Relaxed structures from a DFT study of perovskite SrZrO3; (110) film at +2% biaxial strain

They can include metastable forms, forms that only their symmetry keeps from distorting, and reference structures, such as a clean host or a free molecule. Many lattices were held, and may come from another functional. Learned potentials proposed many of the starting structures, and made any amorphous part.

A crystal, started in the perovskite structure (SrZrO3), loosely relaxed in PBEsol while clamped as a (110) film:
{"group": "P-1", "cell": {"a": 5.838, "b": 5.868, "c": 8.192, "alpha": 91.17, "beta": 91.6, "gamma": 90.9}, "sites": [["O", "2i", 0.0774, 0.9853, 0.7509], ["O", "2i", 0.2177, 0.7172, 0.0376], ["O", "2i", 0.2198, 0.7198, 0.4617], ["O", "2i", 0.2803, 0.2178, 0.4567], ["O", "2i", 0.2826, 0.2191, 0.044], ["O", "2i", 0.4231, 0.4758, 0.7489], ["Sr", "2i", 0.0069, 0.4694, 0.2478], ["Sr", "2i", 0.4918, 0.9704, 0.252], ["Zr", "1a", 0, 0, 0], ["Zr", "1b", 0, 0, 0.5], ["Zr", "1e", 0.5, 0.5, 0], ["Zr", "1h", 0.5, 0.5, 0.5]]}

A crystal, started in the perovskite structure (SrZrO3), relaxed in r2SCAN+rVV10 while clamped as a (110) film:
{"group": "Pnma", "cell": {"a": 5.914, "b": 8.364, "c": 5.695}, "sites": [["O", "4c", 0.0195, 0.25, 0.5677], ["O", "8d", 0.2104, 0.0368, 0.2084], ["Sr", "4c", 0.0356, 0.75, 0.9912], ["Zr", "4b", 0, 0, 0.5]]}

A crystal, started in the perovskite structure (SrZrO3), relaxed in LDA while clamped as a (110) film:
{"group": "Pnma", "cell": {"a": 5.85, "b": 8.272, "c": 5.624}, "sites": [["O", "4c", 0.0222, 0.25, 0.5725], ["O", "8d", 0.2086, 0.0398, 0.2065], ["Sr", "4c", 0.0399, 0.75, 0.9898], ["Zr", "4b", 0, 0, 0.5]]}

A crystal, started in the perovskite structure (SrZrO3), loosely relaxed in PBEsol while clamped as a (110) film:
{"group": "Pnma", "cell": {"a": 5.899, "b": 8.342, "c": 5.678}, "sites": [["O", "4c", 0.0208, 0.25, 0.0703], ["O", "8d", 0.2105, 0.0384, 0.7086], ["Sr", "4c", 0.0375, 0.75, 0.4905], ["Zr", "4a", 0, 0, 0]]}

A crystal, started in the perovskite structure (SrZrO3), loosely relaxed in PBEsol while clamped as a (110) film:
{"group": "Pnma", "cell": {"a": 5.715, "b": 8.342, "c": 5.899}, "sites": [["O", "4c", 0.0158, 0.25, 0.5701], ["O", "8d", 0.212, 0.0371, 0.2138], ["Sr", "4c", 0.0231, 0.75, 0.9968], ["Zr", "4b", 0, 0, 0.5]]}

A crystal, started in the perovskite structure (SrZrO3), loosely relaxed in PBEsol while clamped as a (110) film:
{"group": "P-1", "cell": {"a": 5.691, "b": 5.84, "c": 5.842, "alpha": 91.15, "beta": 119.01, "gamma": 118.98}, "sites": [["O", "2i", 0.018, 0.7971, 0.7971], ["O", "2i", 0.0959, 0.3305, 0.7632], ["O", "2i", 0.4978, 0.7924, 0.3072], ["Sr", "2i", 0.4866, 0.2361, 0.2444], ["Zr", "1b", 0, 0, 0.5], ["Zr", "1c", 0, 0.5, 0]]}

A crystal, started in the perovskite structure (SrZrO3), loosely relaxed in PBEsol while clamped as a (110) film:
{"group": "C2/c", "cell": {"a": 10.087, "b": 5.899, "c": 5.681, "beta": 124.2}, "sites": [["O", "4e", 0, 0.2999, 0.25], ["O", "8f", 0.2285, 0.0504, 0.1757], ["Sr", "4e", 0, 0.2608, 0.75], ["Zr", "4d", 0.25, 0.25, 0.5]]}
